Relaxed structures from a DFT study of cyclo[C(CHCH2)CCHCHCH] adsorbed on Si-terminated IrSi(011) (axes b < a < c)

They can include metastable forms and reference structures, such as a clean host or a free molecule. Learned potentials proposed many of the starting structures, and made any amorphous part.

A slab (C7H6Ir48Si48), relaxed in rev-vdW-DF2 with the first 48 atoms held:
109
Lattice="13.176 0 0 -5.5698 11.9409 0 0 0 25" pbc="T T F"
Si 6.923 2.416 6
Si -0.296 2.818 6
Si 2.237 5.401 6
Si 8.194 5.803 6
Si -2.449 8.386 6
Si 3.507 8.788 6
Si 6.04 11.371 6
Si -1.179 11.774 6
Ir 0.398 0.6 6.788
Ir 4.62 2.107 6.788
Ir 8.888 3.585 6.788
Ir -0.066 5.092 6.788
Ir 4.201 6.571 6.788
Ir 8.423 8.078 6.788
Ir -0.485 9.556 6.788
Ir 3.737 11.063 6.788
Ir 6.696 0.194 7.05
Ir 10.963 1.672 7.05
Ir 2.009 3.179 7.05
Ir 6.277 4.657 7.05
Ir -2.677 6.164 7.05
Ir 1.59 7.643 7.05
Ir 5.812 9.15 7.05
Ir -3.096 10.628 7.05
Si 2.703 0.961 7.837
Si 8.66 1.364 7.837
Si 11.193 3.947 7.837
Si 3.973 4.349 7.837
Si 6.506 6.932 7.837
Si -0.713 7.334 7.837
Si 1.82 9.917 7.837
Si 7.777 10.319 7.837
Si 12.434 0.724 8.916
Si 5.215 1.126 8.916
Si 7.747 3.709 8.916
Si 0.528 4.111 8.916
Si 3.061 6.694 8.916
Si 9.018 7.096 8.916
Si -1.625 9.68 8.916
Si 4.331 10.082 8.916
Ir 10.131 0.415 9.704
Ir 1.222 1.894 9.704
Ir 5.444 3.401 9.704
Ir 9.712 4.879 9.704
Ir 0.758 6.386 9.704
Ir 5.025 7.864 9.704
Ir -3.929 9.371 9.704
Ir 0.339 10.849 9.704
Ir 7.524 1.5 9.916
Ir 2.833 4.486 9.903
Ir 7.106 5.952 9.899
Ir -1.853 7.492 9.928
Ir 2.433 8.949 9.905
Ir 6.637 10.444 9.911
Ir -2.262 11.928 9.904
Ir -1.355 3.007 9.98
Si 3.522 2.26 10.726
Si 9.516 2.632 10.741
Si -1.17 5.301 10.693
Si 4.804 5.639 10.719
Si 0.156 8.622 10.7
Si 2.625 11.229 10.743
Si -4.564 11.594 10.726
Si 7.327 8.201 10.784
Si 8.54 5.078 11.837
Si 0.07 2.043 11.876
Si 6.112 2.445 11.875
Si 1.373 5.436 11.898
Si 3.9 8.072 11.875
Si -3.306 8.435 11.867
Si -0.778 11.09 11.873
Si 5.233 11.403 11.886
Ir 2.137 3.214 12.518
Ir 6.25 4.804 12.529
Ir -2.586 6.216 12.465
Ir 1.575 7.777 12.535
Ir -3.094 10.77 12.546
Ir 6.837 0.243 12.61
Ir 10.926 1.769 12.616
Ir 5.981 9.181 12.569
Ir -0.577 4.174 12.725
Ir -1.05 8.814 12.696
Ir 4.177 1.314 12.802
Ir 8.339 2.848 12.751
Ir 3.64 5.823 12.775
Ir 3.291 10.238 12.774
Ir 7.475 11.776 12.801
Ir 8.012 7.281 13.068
Si 9.075 0.58 13.429
Si 1.848 1.009 13.406
Si 4.38 3.601 13.398
Si 5.631 6.981 13.414
Si 0.935 9.945 13.398
Si 10.301 3.967 13.524
Si -0.34 6.639 13.464
Si 8.214 9.588 13.465
C 10.118 5.523 14.548
C -0.153 4.549 14.839
C 8.805 6.145 14.898
H 0.931 4.444 14.972
H 7.932 5.495 15.022
C -0.601 5.946 15.243
H -0.671 3.731 15.367
C -2.053 6.175 15.369
C 9.106 7.115 15.913
H -0.017 6.421 16.043
C -2.697 7.151 16.161
H 8.352 7.707 16.432
H -2.19 7.829 16.847

A slab (C7H6Ir48Si48), relaxed in rev-vdW-DF2 with the first 48 atoms held:
109
Lattice="13.176 0 0 -5.5698 11.9409 0 0 0 25" pbc="T T F"
Si 6.923 2.416 6
Si -0.296 2.818 6
Si 2.237 5.401 6
Si 8.194 5.803 6
Si -2.449 8.386 6
Si 3.507 8.788 6
Si 6.04 11.371 6
Si -1.179 11.774 6
Ir 0.398 0.6 6.788
Ir 4.62 2.107 6.788
Ir 8.888 3.585 6.788
Ir -0.066 5.092 6.788
Ir 4.201 6.571 6.788
Ir 8.423 8.078 6.788
Ir -0.485 9.556 6.788
Ir 3.737 11.063 6.788
Ir 6.696 0.194 7.05
Ir 10.963 1.672 7.05
Ir 2.009 3.179 7.05
Ir 6.277 4.657 7.05
Ir -2.677 6.164 7.05
Ir 1.59 7.643 7.05
Ir 5.812 9.15 7.05
Ir -3.096 10.628 7.05
Si 2.703 0.961 7.837
Si 8.66 1.364 7.837
Si 11.193 3.947 7.837
Si 3.973 4.349 7.837
Si 6.506 6.932 7.837
Si -0.713 7.334 7.837
Si 1.82 9.917 7.837
Si 7.777 10.319 7.837
Si 12.434 0.724 8.916
Si 5.215 1.126 8.916
Si 7.747 3.709 8.916
Si 0.528 4.111 8.916
Si 3.061 6.694 8.916
Si 9.018 7.096 8.916
Si -1.625 9.68 8.916
Si 4.331 10.082 8.916
Ir 10.131 0.415 9.704
Ir 1.222 1.894 9.704
Ir 5.444 3.401 9.704
Ir 9.712 4.879 9.704
Ir 0.758 6.386 9.704
Ir 5.025 7.864 9.704
Ir -3.929 9.371 9.704
Ir 0.339 10.849 9.704
Ir 7.522 1.498 9.912
Ir -1.377 2.974 9.912
Ir 2.836 4.48 9.909
Ir -1.854 7.468 9.916
Ir 2.432 8.943 9.902
Ir 6.642 10.471 9.945
Ir -2.258 11.929 9.904
Ir 7.139 6 9.973
Si 3.509 2.264 10.747
Si 9.512 2.633 10.735
Si -1.177 5.247 10.748
Si 4.816 5.636 10.719
Si 7.305 8.288 10.73
Si 0.139 8.618 10.708
Si 2.626 11.223 10.724
Si -4.531 11.603 10.734
Si 0.102 2.112 11.89
Si 6.12 2.431 11.887
Si 8.593 5.026 11.858
Si 1.434 5.428 11.87
Si 3.938 8.038 11.892
Si -3.284 8.434 11.864
Si -0.797 11.066 11.878
Si 5.234 11.422 11.863
Ir 6.252 4.754 12.515
Ir 1.599 7.781 12.533
Ir 6.831 0.236 12.586
Ir 10.974 1.806 12.583
Ir 2.152 3.228 12.591
Ir -2.546 6.214 12.576
Ir 5.911 9.224 12.621
Ir -3.1 10.753 12.567
Ir 7.944 7.17 12.706
Ir -1.022 8.801 12.748
Ir 4.176 1.297 12.797
Ir 8.369 2.827 12.795
Ir -0.504 4.299 12.812
Ir 3.663 5.813 12.753
Ir 3.285 10.262 12.761
Ir 7.474 11.788 12.763
Si 9.087 0.594 13.407
Si 1.838 1.001 13.413
Si 4.407 3.582 13.426
Si 10.347 3.989 13.419
Si -0.266 6.581 13.389
Si 0.947 9.958 13.393
Si 8.185 9.565 13.515
Si 5.654 6.891 13.58
C 8.341 8.106 14.682
C 5.429 9.111 14.76
H 4.337 9.238 14.864
H -2.588 8.035 14.996
C -3.57 7.706 15.325
C 5.83 7.731 15.294
H 5.925 9.943 15.283
C 7.275 7.611 15.586
H 5.207 7.362 16.122
C 9.31 7.032 16.487
C 7.883 6.958 16.64
H 10.038 6.64 17.197
H 7.358 6.472 17.462

A slab (C7H6Ir48Si48), relaxed in rev-vdW-DF2 with the first 48 atoms held:
109
Lattice="13.176 0 0 -5.5698 11.9409 0 0 0 25" pbc="T T F"
Si 6.923 2.416 6
Si -0.296 2.818 6
Si 2.237 5.401 6
Si 8.194 5.803 6
Si -2.449 8.386 6
Si 3.507 8.788 6
Si 6.04 11.371 6
Si -1.179 11.774 6
Ir 0.398 0.6 6.788
Ir 4.62 2.107 6.788
Ir 8.888 3.585 6.788
Ir -0.066 5.092 6.788
Ir 4.201 6.571 6.788
Ir 8.423 8.078 6.788
Ir -0.485 9.556 6.788
Ir 3.737 11.063 6.788
Ir 6.696 0.194 7.05
Ir 10.963 1.672 7.05
Ir 2.009 3.179 7.05
Ir 6.277 4.657 7.05
Ir -2.677 6.164 7.05
Ir 1.59 7.643 7.05
Ir 5.812 9.15 7.05
Ir -3.096 10.628 7.05
Si 2.703 0.961 7.837
Si 8.66 1.364 7.837
Si 11.193 3.947 7.837
Si 3.973 4.349 7.837
Si 6.506 6.932 7.837
Si -0.713 7.334 7.837
Si 1.82 9.917 7.837
Si 7.777 10.319 7.837
Si 12.434 0.724 8.916
Si 5.215 1.126 8.916
Si 7.747 3.709 8.916
Si 0.528 4.111 8.916
Si 3.061 6.694 8.916
Si 9.018 7.096 8.916
Si -1.625 9.68 8.916
Si 4.331 10.082 8.916
Ir 10.131 0.415 9.704
Ir 1.222 1.894 9.704
Ir 5.444 3.401 9.704
Ir 9.712 4.879 9.704
Ir 0.758 6.386 9.704
Ir 5.025 7.864 9.704
Ir -3.929 9.371 9.704
Ir 0.339 10.849 9.704
Ir 7.518 1.496 9.909
Ir 2.834 4.487 9.906
Ir 7.111 5.961 9.912
Ir -1.856 7.478 9.909
Ir 2.424 8.944 9.914
Ir 3.328 0 9.957
Ir 11.781 2.958 9.977
Ir 6.657 10.501 9.966
Si 3.504 2.293 10.744
Si 9.489 2.637 10.738
Si -1.192 5.278 10.714
Si 4.819 5.626 10.738
Si 7.319 8.241 10.713
Si 0.126 8.624 10.726
Si 2.605 11.233 10.733
Si -4.488 11.609 10.696
Si 0.082 2.1 11.844
Si 6.134 2.464 11.895
Si 8.583 5.075 11.871
Si 1.43 5.448 11.876
Si 3.855 8.052 11.879
Si -3.301 8.476 11.902
Si -0.804 11.07 11.884
Si 5.153 11.458 11.862
Ir 5.893 9.167 12.489
Ir 6.817 0.258 12.601
Ir 2.116 3.231 12.572
Ir 6.282 4.791 12.572
Ir -2.563 6.244 12.567
Ir 1.571 7.783 12.576
Ir 7.383 11.688 12.625
Ir -0.525 4.303 12.736
Ir -3.092 10.768 12.673
Ir 4.154 1.315 12.779
Ir 8.413 2.823 12.809
Ir 3.661 5.811 12.789
Ir 7.959 7.265 12.752
Ir -1.024 8.809 12.769
Ir 3.269 10.269 12.776
Ir 11.078 1.765 12.984
Si 4.387 3.58 13.405
Si 10.326 4.056 13.427
Si -0.305 6.564 13.401
Si 5.627 6.997 13.409
Si 0.938 9.975 13.412
Si 9.055 0.583 13.48
Si 1.8 1.036 13.5
Si 8.085 9.516 13.54
C 0.3 0.614 14.572
C -3.147 10.4 14.849
C 12.296 1.512 14.86
H -2.552 9.492 15.02
H -0.658 2.562 15.086
C -4.591 10.159 15.291
H -2.66 11.239 15.371
C 7.72 11.353 15.362
C 11.509 0.778 15.838
H 8.453 9.482 16.147
C 6.511 11.485 16.099
H 10.613 1.18 16.311
H 6.101 10.716 16.753

A slab (C7H6Ir48Si48), relaxed in rev-vdW-DF2 with the first 48 atoms held:
109
Lattice="13.176 0 0 -5.5698 11.9409 0 0 0 25" pbc="T T F"
Si 6.923 2.416 6
Si -0.296 2.818 6
Si 2.237 5.401 6
Si 8.194 5.803 6
Si -2.449 8.386 6
Si 3.507 8.788 6
Si 6.04 11.371 6
Si -1.179 11.774 6
Ir 0.398 0.6 6.788
Ir 4.62 2.107 6.788
Ir 8.888 3.585 6.788
Ir -0.066 5.092 6.788
Ir 4.201 6.571 6.788
Ir 8.423 8.078 6.788
Ir -0.485 9.556 6.788
Ir 3.737 11.063 6.788
Ir 6.696 0.194 7.05
Ir 10.963 1.672 7.05
Ir 2.009 3.179 7.05
Ir 6.277 4.657 7.05
Ir -2.677 6.164 7.05
Ir 1.59 7.643 7.05
Ir 5.812 9.15 7.05
Ir -3.096 10.628 7.05
Si 2.703 0.961 7.837
Si 8.66 1.364 7.837
Si 11.193 3.947 7.837
Si 3.973 4.349 7.837
Si 6.506 6.932 7.837
Si -0.713 7.334 7.837
Si 1.82 9.917 7.837
Si 7.777 10.319 7.837
Si 12.434 0.724 8.916
Si 5.215 1.126 8.916
Si 7.747 3.709 8.916
Si 0.528 4.111 8.916
Si 3.061 6.694 8.916
Si 9.018 7.096 8.916
Si -1.625 9.68 8.916
Si 4.331 10.082 8.916
Ir 10.131 0.415 9.704
Ir 1.222 1.894 9.704
Ir 5.444 3.401 9.704
Ir 9.712 4.879 9.704
Ir 0.758 6.386 9.704
Ir 5.025 7.864 9.704
Ir -3.929 9.371 9.704
Ir 0.339 10.849 9.704
Ir 7.514 1.486 9.925
Ir -1.378 2.98 9.914
Ir 2.831 4.487 9.912
Ir 7.115 5.961 9.909
Ir 2.455 8.955 9.864
Ir 6.628 10.449 9.914
Ir -2.257 11.933 9.949
Ir -1.855 7.494 9.973
Si 0.178 8.642 10.596
Si 3.505 2.283 10.712
Si 9.5 2.641 10.725
Si 4.822 5.633 10.719
Si 7.284 8.242 10.749
Si -4.549 11.592 10.707
Si -1.184 5.246 10.757
Si 2.597 11.221 10.776
Si 0.061 2.099 11.874
Si 6.116 2.406 11.892
Si 8.562 5.056 11.889
Si 1.399 5.419 11.902
Si 3.905 8.07 11.872
Si -3.397 8.413 11.883
Si -0.77 10.998 11.868
Si 5.194 11.375 11.891
Ir 1.57 7.764 12.346
Ir 10.944 1.781 12.55
Ir 2.123 3.215 12.56
Ir 6.252 4.771 12.55
Ir -2.583 6.162 12.569
Ir -1.112 8.641 12.553
Ir 5.933 9.185 12.609
Ir -3.044 10.686 12.638
Ir 6.775 0.175 12.672
Ir 4.151 1.27 12.734
Ir 7.466 11.742 12.711
Ir 8.338 2.798 12.772
Ir -0.515 4.294 12.812
Ir 3.65 5.809 12.755
Ir 7.939 7.248 12.779
Ir 3.248 10.223 12.814
Si 1.797 1 13.342
Si 9.052 0.565 13.417
Si 4.377 3.554 13.374
Si 10.308 3.972 13.419
Si 5.611 6.967 13.431
Si -0.257 6.586 13.515
Si 0.865 9.828 13.543
Si 8.135 9.543 13.639
C -0.469 8.939 14.662
C -2.797 10.225 14.807
C -1.852 9.109 15.085
H -2.348 11.157 15.181
C -0.041 7.587 15.253
C -4.233 9.992 15.314
H 0.996 7.443 15.575
H -4.697 10.953 15.591
C -2.203 7.998 15.923
C -1.127 7.164 16.1
H -4.343 9.313 16.168
H -3.189 7.818 16.34
H -1.111 6.263 16.712

A slab (C7H6Ir48Si48), relaxed in rev-vdW-DF2 with the first 48 atoms held:
109
Lattice="13.176 0 0 -5.5698 11.9409 0 0 0 25" pbc="T T F"
Si 6.923 2.416 6
Si -0.296 2.818 6
Si 2.237 5.401 6
Si 8.194 5.803 6
Si -2.449 8.386 6
Si 3.507 8.788 6
Si 6.04 11.371 6
Si -1.179 11.774 6
Ir 0.398 0.6 6.788
Ir 4.62 2.107 6.788
Ir 8.888 3.585 6.788
Ir -0.066 5.092 6.788
Ir 4.201 6.571 6.788
Ir 8.423 8.078 6.788
Ir -0.485 9.556 6.788
Ir 3.737 11.063 6.788
Ir 6.696 0.194 7.05
Ir 10.963 1.672 7.05
Ir 2.009 3.179 7.05
Ir 6.277 4.657 7.05
Ir -2.677 6.164 7.05
Ir 1.59 7.643 7.05
Ir 5.812 9.15 7.05
Ir -3.096 10.628 7.05
Si 2.703 0.961 7.837
Si 8.66 1.364 7.837
Si 11.193 3.947 7.837
Si 3.973 4.349 7.837
Si 6.506 6.932 7.837
Si -0.713 7.334 7.837
Si 1.82 9.917 7.837
Si 7.777 10.319 7.837
Si 12.434 0.724 8.916
Si 5.215 1.126 8.916
Si 7.747 3.709 8.916
Si 0.528 4.111 8.916
Si 3.061 6.694 8.916
Si 9.018 7.096 8.916
Si -1.625 9.68 8.916
Si 4.331 10.082 8.916
Ir 10.131 0.415 9.704
Ir 1.222 1.894 9.704
Ir 5.444 3.401 9.704
Ir 9.712 4.879 9.704
Ir 0.758 6.386 9.704
Ir 5.025 7.864 9.704
Ir -3.929 9.371 9.704
Ir 0.339 10.849 9.704
Ir 7.525 1.501 9.92
Ir -1.376 2.964 9.903
Ir 2.836 4.489 9.909
Ir 7.116 5.957 9.907
Ir -1.846 7.489 9.921
Ir 2.426 8.943 9.929
Ir 6.632 10.454 9.907
Ir -2.255 11.926 9.868
Si 3.52 2.258 10.735
Si 9.505 2.65 10.742
Si -1.172 5.268 10.673
Si 4.81 5.64 10.738
Si 7.302 8.249 10.729
Si -4.559 11.605 10.699
Si 0.165 8.595 10.753
Si 2.622 11.226 10.759
Si 0.108 2.059 11.877
Si 6.146 2.472 11.891
Si 8.62 5.07 11.915
Si 1.416 5.496 11.908
Si 3.878 8.105 11.91
Si -3.3 8.469 11.87
Si -0.747 11.093 11.864
Si 5.239 11.404 11.891
Ir -3.059 10.816 12.443
Ir 10.97 1.803 12.543
Ir 2.147 3.239 12.544
Ir -2.527 6.239 12.51
Ir 6.846 0.271 12.63
Ir -0.496 4.267 12.634
Ir 6.281 4.816 12.56
Ir 5.972 9.203 12.593
Ir 7.982 7.271 12.727
Ir 1.562 7.778 12.679
Ir -1.039 8.825 12.743
Ir 4.194 1.326 12.809
Ir 8.39 2.863 12.801
Ir 3.667 5.851 12.803
Ir 3.296 10.286 12.818
Ir 7.49 11.756 12.765
Si 9.111 0.624 13.436
Si 1.859 0.995 13.399
Si 4.398 3.61 13.384
Si 5.658 7.006 13.415
Si 0.94 9.981 13.434
Si 10.415 4.005 13.53
Si -0.392 6.532 13.635
Si 8.272 9.559 13.603
C -1.995 6.254 14.721
H -2.014 9.08 14.982
C 10.782 4.861 15.25
C -2.948 7.19 15.342
C -2.944 8.572 15.285
C -4.151 9.394 15.43
H -1.603 4.266 15.735
H -3.955 10.42 15.773
C 9.221 6.402 16.031
H 8.24 8.927 16.042
C 9.573 5.09 16.052
H 8.351 6.825 16.53
H 9.034 4.293 16.566
